Relaxed crystal structures

TcO2 (Pbcn), relaxed in r2SCAN:
{"group": "Pbcn", "cell": {"a": 4.733, "b": 5.64, "c": 4.619}, "sites": [["Tc", "4c", 0, 0.1059, 0.25], ["O", "8d", 0.2451, 0.3614, 0.089]]}

NaTcO3 (Pnma), relaxed in PBEsol:
{"group": "Pnma", "cell": {"a": 5.385, "b": 7.593, "c": 5.375}, "sites": [["Na", "4c", 0.0085, 0.25, 0.9989], ["Tc", "4b", 0, 0, 0.5], ["O", "4c", 0.4972, 0.25, 0.0326], ["O", "8d", 0.2714, 0.0167, 0.7284]]}

WTc2O6 (P42/mnm), relaxed in r2SCAN:
{"group": "P4_2/mnm", "cell": {"a": 4.842, "c": 8.38}, "sites": [["W", "2a", 0, 0, 0], ["Tc", "4e", 0, 0, 0.3264], ["O", "4f", 0.2824, 0.2824, 0], ["O", "8j", 0.2875, 0.2875, 0.3384]]}

ZnTc2O6 (P42/mnm), relaxed in r2SCAN:
{"group": "P4_2/mnm", "cell": {"a": 4.613, "c": 9.135}, "sites": [["Zn", "2a", 0, 0, 0], ["Tc", "4e", 0, 0, 0.3313], ["O", "4f", 0.3128, 0.3128, 0], ["O", "8j", 0.2937, 0.2937, 0.3214]]}

Tc3O8 (Cmmm), relaxed in r2SCAN:
{"group": "Cmmm", "cell": {"a": 19.981, "b": 3.789, "c": 3.719}, "sites": [["Tc", "2a", 0, 0, 0], ["Tc", "4g", 0.1856, 0, 0], ["O", "2b", 0.5, 0, 0], ["O", "2d", 0, 0, 0.5], ["O", "4g", 0.0955, 0, 0], ["O", "4g", 0.291, 0, 0], ["O", "4h", 0.1882, 0, 0.5]]}

ReTc2O6 (P21), relaxed in r2SCAN:
{"group": "P2_1", "cell": {"a": 5.605, "b": 4.725, "c": 7.285, "beta": 101.52}, "sites": [["Re", "2a", 0.2502, 0, 0.0176], ["Tc", "2a", 0.0951, 0.9909, 0.3311], ["Tc", "2a", 0.3972, 0.993, 0.6492], ["O", "2a", 0.0051, 0.243, 0.0961], ["O", "2a", 0.1325, 0.7274, 0.5535], ["O", "2a", 0.1757, 0.2237, 0.783], ["O", "2a", 0.3372, 0.7479, 0.2306], ["O", "2a", 0.3609, 0.256, 0.4358], ["O", "2a", 0.4813, 0.77, 0.896]]}

Cu3Tc4O12 (Im-3), relaxed in r2SCAN:
{"group": "Im-3", "cell": {"a": 7.387}, "sites": [["Cu", "6b", 0, 0.5, 0.5], ["Tc", "8c", 0.25, 0.25, 0.25], ["O", "24g", 0, 0.1816, 0.3115]]}

TcO3 (Pmmm), relaxed in r2SCAN:
{"group": "Pmmm", "cell": {"a": 9.955, "b": 7.308, "c": 3.732}, "sites": [["Tc", "1a", 0, 0, 0], ["Tc", "4y", 0.3166, 0.2511, 0], ["O", "1c", 0, 0, 0.5], ["O", "4z", 0.3158, 0.2516, 0.5], ["O", "2i", 0.3543, 0, 0], ["O", "4y", 0.1328, 0.1793, 0], ["O", "2k", 0.2772, 0.5, 0], ["O", "2o", 0.5, 0.301, 0]]}
